Relaxed structures: amorphous Si18S67.2Se14.8

A learned potential made each cell by melting and quenching, and set its density. DFT then relaxed only the atoms.

A cell of the glass (S53Se12Si14), relaxed in r2SCAN-D3:
79
Lattice="13.4205 0 0 0 13.4205 0 0 0 13.4205" pbc="T T T"
S 0.389 1.219 0.12
S 12.234 4.236 0.146
Si 10.848 5.852 0.126
S 2.142 4.833 0.217
S 6.381 9.511 0.323
S 11.173 12.836 0.689
Se 8.948 4.914 0.925
Si 1.017 12.793 0.967
S 11.361 7.613 1.245
S 12.75 11.497 1.206
Si 7.648 6.682 1.533
S 9.618 12.47 1.875
S 1.439 5.44 2.038
S 5.734 5.833 2.002
S 3.572 8.349 2.026
Si 12.966 4.375 2.155
Se 1.78 9.6 2.397
S 2.064 13.261 2.781
S 9.556 2.342 2.868
S 13.11 2.458 3.142
S 8.581 7.421 3.279
S 11.558 5.232 3.524
Se 9.642 0.281 3.746
Si 2.419 11.381 3.718
Si 11.243 3.141 3.924
S 5.7 5.868 4.049
S 4.463 11.372 4.325
Se 6.836 8.227 4.388
S 7.834 10.429 4.576
Se 7.513 4.059 5.162
S 1.185 11.301 5.487
S 11.08 8.855 5.564
S 8.785 2.255 6.225
Se 10.848 2.953 6.202
S 12.812 8.061 6.236
S 5.732 3.803 6.434
S 2.233 9.73 6.379
Si 4.072 10.816 6.356
S 8.647 5.704 6.48
S 0.296 4.948 6.598
Si 7.391 10.485 6.602
S 5.535 9.481 7.122
S 10.497 10.189 7.056
S 7.335 12.569 7.13
S 12.332 6.308 7.317
S 7.173 6.191 7.726
S 3.799 12.494 7.671
S 8.778 9.433 7.893
S 2.646 2.903 8.064
Si 1.433 4.635 8.401
Se 6.611 4.176 8.476
Si 5.734 12.639 8.519
S 2.504 6.438 8.851
S 5.695 1.204 9.323
Si 1.703 2.359 9.9
Se 13.004 8.696 9.873
S 0.751 0.462 10.036
S 9.092 1.715 10.034
S 0.302 3.967 10.065
S 5.917 11.342 10.225
Se 11.054 11.505 10.433
S 13.099 10.804 10.638
S 3.386 6.077 10.684
Si 7.232 0.891 10.755
S 7.654 12.229 10.952
S 7.826 4.611 11.064
S 9.276 3.272 11.399
S 3.051 2.143 11.535
S 10.681 6.4 11.476
Si 11.625 8.305 11.641
Se 9.98 9.885 11.831
S 6.036 3.602 11.86
Si 1.674 0.577 11.971
Se 1.796 6.611 12.193
S 6.739 1.856 12.625
S 2.364 12.175 12.809
S 7.508 7.86 13.171
S 12.866 8.244 13.389
Se 4.304 8.837 13.419

A cell of the glass (S55Se12Si15), relaxed in r2SCAN-D3:
82
Lattice="13.5819 0 0 0 13.5819 0 0 0 13.5819" pbc="T T T"
Si 8.907 6.599 0.122
S 2.886 12.167 0.125
S 13.314 1.14 0.157
S 1.055 11.267 0.151
Se 11.58 8.636 0.27
S 6.208 3.086 0.53
S 6.694 13.444 0.611
S 9.383 8.59 0.768
Si 7.788 1.688 0.98
S 2.493 8.236 0.957
Si 6.884 5.013 1.182
Se 2.794 3.606 1.577
S 8.94 5.17 1.719
Se 6.33 10.143 1.729
S 3.159 12.802 2.133
Si 7.366 12.118 2.172
S 9.509 12.248 2.363
S 0.248 6.279 2.555
S 5.581 5.72 2.729
S 1.516 7.913 2.719
S 8.657 2.075 2.911
Si 1.424 4.563 3.118
Si 4.23 4.141 3.259
S 2.675 11.236 3.284
Se 0.445 11.509 3.627
S 13.511 3.118 3.661
Si 8.802 0.114 3.768
S 6.345 9.328 3.853
S 5.191 2.365 3.973
S 11.053 7.921 4.048
S 7.739 7.93 4.1
S 6.868 12.852 4.109
S 2.845 5.035 4.634
S 9.484 9.05 4.628
Se 10.007 0.589 5.629
S 13.069 3.751 5.594
Se 11.165 4.824 5.713
S 0.161 11.939 5.736
S 11.713 6.972 5.772
Si 5.071 2.559 6.094
S 5.762 4.563 6.429
S 10.167 12.116 6.511
S 13.172 10.112 6.585
Se 4.08 11.783 6.74
S 3.192 1.861 6.838
S 6.329 1.119 7.049
S 8.359 11.453 7.126
S 2.706 8.581 7.394
Si 4.438 0.286 7.58
Si 0.983 9.626 8.117
S 2.898 4.984 8.239
Si 5.013 5.22 8.318
S 5.652 7.267 8.357
S 8.728 3.52 8.542
Si 3.552 11.523 8.934
S 10.358 8.668 8.97
S 13.542 7.987 9.053
Si 3.92 8.232 9.136
Se 7.799 12.224 9.121
S 1.445 11.301 9.343
S 7.794 4.92 9.682
S 4.14 13.448 9.664
Se 10.143 2.362 9.798
S 5.864 4.177 9.993
S 4.686 10.043 9.981
S 12.089 8.787 10.226
Si 2.359 5.353 10.255
S 8.982 9.209 10.343
S 0.247 5.017 10.405
S 9.191 11.251 10.555
S 0.847 1.342 10.794
S 3.073 7.27 10.863
Se 8.92 0.983 11.223
Si 0.923 3.354 11.569
S 3.006 3.838 11.614
S 12.79 0.613 11.859
S 10.275 6.082 12.134
S 6.845 6.47 13.179
S 1.335 9.286 13.194
Se 9.653 1.868 13.307
Se 13.228 3.369 13.488
S 11.808 6.469 13.472

A cell of the glass (S54Se12Si14), relaxed in r2SCAN-D3:
80
Lattice="13.4768 0 0 0 13.4768 0 0 0 13.4768" pbc="T T T"
S 4.42 0.652 0.332
S 9.641 4.969 0.346
S 12.527 6.797 0.437
Se 1.732 10.28 0.545
S 3.881 10.831 0.528
Se 1.479 2.139 0.979
S 13.158 3.284 1.48
Si 8.052 1.456 1.649
S 6.892 3.234 1.722
S 11.082 11.533 1.809
S 12.871 12.585 1.752
Se 5.243 6.494 1.894
S 5.033 0.203 2.186
S 7.044 13.127 2.194
S 0.873 11.303 2.339
Se 2.929 3.355 2.421
S 12.473 7.266 2.369
S 9.86 1.511 2.802
S 8.802 7.971 2.965
S 5.142 8.427 3.071
S 0.98 7.22 3.243
Se 12.96 2.711 3.618
S 10.342 11.751 3.705
Si 6.965 8.067 4.083
S 9.838 4.654 4.163
Si 1.66 3.004 4.283
Si 9.325 2.618 4.536
Si 9.389 8.84 4.828
S 11.058 10.16 4.84
Se 6.633 6.12 5.227
S 7.335 2.446 5.307
Se 0.45 7.755 5.257
S 7.497 9.686 5.377
Se 1.334 10.084 5.369
S 2.015 1.313 5.548
S 2.12 4.574 5.673
Si 8.821 5.668 5.762
S 10.366 1.844 6.253
S 10.039 7.37 6.251
Si 2.31 2.887 6.966
S 6.094 12.907 6.958
Si 8.55 2.627 7.07
Se 2.256 10.493 7.419
S 4.303 3.028 7.725
S 8.766 4.668 7.661
S 9.247 11.927 8.037
S 4.301 13.18 8.011
S 12.895 5.59 8.19
S 1.026 12.256 8.237
S 0.236 7.495 8.361
S 0.849 2.544 8.479
Si 7.558 13.163 8.492
S 7.905 1.761 8.887
S 4.335 1.434 9.06
S 7.579 8.966 9.3
Si 0.602 4.397 9.539
S 12.643 8.688 9.58
Si 8.418 10.882 9.715
Se 11.451 1.078 9.973
S 2.433 5.346 10.092
Se 1.365 12.303 10.381
S 6.985 12.333 10.357
S 11.217 3.154 10.562
S 9.875 6.643 10.661
Si 8.781 8.448 10.984
S 9.79 10.314 11.241
S 13.023 3.869 11.341
S 12.81 11.849 11.284
S 0.268 8.751 11.381
S 7.145 4.518 11.794
S 12.021 0.094 11.941
Se 2.465 4.778 12.273
Si 8.63 6.002 12.272
S 4.314 12.302 12.712
S 7.782 7.891 12.784
S 12.425 8.688 12.905
S 8.702 1.55 13.09
S 2.541 6.715 13.308
Si 8.086 3.562 13.434
S 4.554 7.164 13.407

A cell of the glass (S55Se12Si15), relaxed in r2SCAN-D3:
82
Lattice="13.5819 0 0 0 13.5819 0 0 0 13.5819" pbc="T T T"
S 2.162 6.447 0.073
Si 7.45 5.442 0.186
Si 13.253 4.903 0.298
S 12.236 10.301 0.346
S 6.502 9.067 0.412
S 8.385 13.165 0.495
Si 3.311 11.94 0.846
S 2.905 4.885 1.129
S 12.141 6.523 1.175
S 2.065 10.263 1.306
S 2.497 0.255 1.398
Si 7.968 7.867 1.393
S 5.289 11.822 1.682
Se 1.007 3.905 1.885
S 5.499 9.828 2.078
Se 7.023 6.018 2.349
Se 9.306 0.383 2.418
S 13.5 7.564 2.364
S 9.339 8.865 2.692
S 2.202 9.991 3.349
S 6.211 1.246 3.524
Se 7.769 13.211 3.935
S 0.735 11.185 4.199
S 12.918 7.365 4.301
S 3.473 2.739 4.529
S 3.764 12.67 4.566
Se 8.779 8.13 4.736
Si 4.631 0.993 4.917
S 0.495 5.884 5.142
S 12.99 4.145 5.214
Si 1.855 12.492 5.504
S 6.302 10.44 5.612
S 8.328 10.024 5.729
S 0.716 0.678 5.837
S 6.08 4.762 5.784
Si 4.564 3.332 6.28
S 3.878 7.632 6.256
Se 9.917 4.635 6.806
S 5.201 1.401 6.938
S 12.093 4.212 7.055
Si 4.904 5.949 7.096
S 5.598 10.485 7.549
S 9.07 2.778 7.639
Se 1.929 11.663 7.626
S 3.518 4.445 7.749
Si 0.88 0.067 7.882
Si 4.759 8.557 7.959
S 1.007 7.081 8.376
S 7.779 13.041 8.475
S 6.067 6.966 8.556
S 12.597 0.131 8.914
S 2.021 1.349 9.164
S 12.807 7.447 9.327
Se 12.347 9.598 9.291
S 9.377 11.935 9.283
S 3.407 9.067 9.557
Si 8.996 3.176 9.765
S 2.526 7.206 9.763
S 8.385 10.306 9.912
S 6.883 3.102 10.082
Si 0.171 1.395 10.21
S 13.135 3.446 10.185
S 6.86 13.297 10.289
S 10.039 4.93 10.394
S 10.092 1.728 10.925
S 0.143 10.334 10.889
Se 6.553 11.223 10.971
Si 11.309 3.447 11.288
S 3.313 2.186 12.162
Si 6.52 3.415 12.182
Se 0.131 0.571 12.337
S 0.957 5.469 12.253
S 3.224 12.141 12.294
S 5.751 5.381 12.46
S 13.244 9.199 12.517
Se 9.914 12.425 12.765
Si 2.339 0.438 12.854
Se 5.271 1.807 13.194
S 8.832 6.978 13.227
S 11.602 3.606 13.394
S 10.269 10.297 13.355
S 8.19 3.455 13.496

A cell of the glass (S55Se12Si15), relaxed in r2SCAN-D3:
82
Lattice="13.5819 0 0 0 13.5819 0 0 0 13.5819" pbc="T T T"
Se 13.207 3.307 0.037
Si 4.746 1.475 0.459
S 12.97 8.991 0.785
Si 6.372 6.984 0.931
S 2.712 1.109 0.978
S 6.777 9.096 1.013
Se 10.208 12.887 0.961
S 4.291 6.525 1.111
S 10.317 6.703 1.425
S 10.368 4.657 1.678
Se 0.473 7.352 1.839
S 12.354 4.125 1.854
S 5.425 2.194 2.351
Se 7.454 5.841 2.625
Se 2.833 9.826 2.706
S 10.167 11.482 2.697
Si 3.328 2.112 2.761
S 2.232 3.932 3.01
S 4.439 6.923 3.164
S 10.903 7.632 3.214
Se 6.969 11.942 3.471
S 4.765 12.245 3.605
Se 1.166 8.459 3.738
S 5.582 5.385 3.805
S 9.371 8.654 4.104
S 11.004 12.44 4.319
S 2.842 1.201 4.641
S 13.153 1.976 4.618
Si 3.901 10.532 4.562
Si 1.51 2.867 4.718
S 7.761 13.503 4.802
S 12.698 11.438 4.951
S 13.523 5.139 5.502
Se 11.93 3.622 5.559
S 8.573 7.582 5.688
S 5.307 9.347 5.656
S 2.407 10.735 6.1
S 1.493 4.143 6.451
Se 12.162 8.315 6.489
Se 8.521 12.563 6.639
S 12.258 10.554 6.724
Si 3.706 9.357 7.087
Si 10.075 7.75 7.23
S 6.842 2.209 7.291
S 2.759 7.428 7.26
S 4.567 4.443 7.379
S 10.262 5.66 7.708
S 6.728 12.397 7.951
S 6.423 3.938 8.302
Si 4.194 6.289 8.368
S 6.007 7.384 8.667
Si 6.506 0.737 8.843
S 9.247 9.007 8.764
S 0.834 1.456 9.001
S 4.031 10.264 8.979
S 13.541 5.975 9.191
Si 11.462 5.558 9.466
S 4.592 0.695 9.77
S 13.06 0.297 9.969
Si 5.043 8.706 10.042
Se 12.36 9.742 10.082
S 11.604 3.569 10.216
S 3.534 5.743 10.319
S 1.518 2.84 10.383
Si 10.422 8.626 10.536
S 7.704 1.199 10.564
Si 13.579 4.33 10.564
S 10.579 6.599 11.103
S 0.355 8.671 11.234
S 6.37 9.909 11.157
S 3.701 7.585 11.292
S 0.549 12.756 11.395
Si 5.785 1.151 11.49
Se 9.53 9.558 12.422
S 5.103 2.904 12.49
S 0.389 5.121 12.505
S 7.145 6.595 12.541
Si 7.417 8.708 12.598
S 0.7 9.689 12.96
S 11.6 12.088 13.099
S 5.665 13.36 13.132
S 13.384 13.27 13.189

A cell of the glass (S54Se12Si14), relaxed in r2SCAN-D3:
80
Lattice="13.4768 0 0 0 13.4768 0 0 0 13.4768" pbc="T T T"
S 9.129 0.109 0.226
S 3.881 10.343 0.17
Si 5.877 11.041 0.327
S 4.928 6.919 0.464
S 7.076 9.41 1.04
S 10.981 10.466 1.36
S 13.277 12.896 1.45
S 4.024 5.35 1.493
S 12.938 10.774 1.503
S 6.035 12.789 1.58
S 1.81 12.842 1.763
S 2.082 5.699 1.912
S 8.111 5.808 2.001
Si 5.425 8.378 1.954
S 3.864 9.838 2.211
S 7.06 4.13 2.485
S 8.642 2.798 2.704
S 11.926 3.565 3.303
S 3.872 2.737 3.379
S 0.932 8.458 3.462
S 2.015 1.927 3.664
S 2.147 13.335 3.735
S 9.185 6.04 3.775
Si 9.932 4.026 3.923
S 5.783 7.472 3.861
Se 2.055 6.626 3.964
Se 12.33 8.047 4.001
S 8.857 9.515 4.254
Se 7.387 11.064 4.788
S 4.708 8.84 5.005
S 4.336 3.861 5.055
Si 12.081 3.053 5.37
S 11.907 9.658 5.569
S 12.597 1.017 5.695
Se 6.351 3.342 5.786
S 10.013 9.077 5.934
S 10.117 3.639 6.009
S 6.085 9.866 6.119
S 0.138 3.993 6.498
Se 2.664 1.282 6.92
Si 0.495 1.959 7.047
S 8.812 0.066 7.226
S 2.588 6.636 7.421
S 6.791 0.182 7.69
S 1.019 7.931 7.802
Se 6.297 2.313 7.899
S 8.073 6.779 7.988
S 9.947 0.982 8.619
S 1.864 11.84 8.725
S 13.158 6.727 8.81
Si 1.981 0.504 8.943
S 0.093 1.494 9.086
S 5.152 8.516 9.149
S 5.059 5.249 9.225
Si 3.73 6.921 9.181
Si 6.458 6.848 9.375
Si 9.137 6.856 9.841
Se 10.431 4.991 9.915
S 10.249 8.68 9.861
Se 10.376 12.976 10.278
S 2.451 11.272 10.648
S 3.147 0.94 10.702
Si 0.405 6.969 10.816
S 7.807 1.927 11.045
Se 2.632 7.229 11.134
S 7.514 6.852 11.218
Si 9.588 0.976 11.828
Si 11.106 8.615 11.819
S 13.221 8.783 11.757
S 1.584 0.825 11.991
S 6.588 11.834 11.963
Se 0.98 12.007 12.015
S 11.327 2.182 12.097
Se 13.447 5.11 12.05
Si 11.184 5.259 12.053
S 6.478 1.913 12.663
Se 10.29 10.546 12.684
S 10.41 6.997 13.033
S 10.524 3.68 13.324
Si 7.028 13.443 13.306
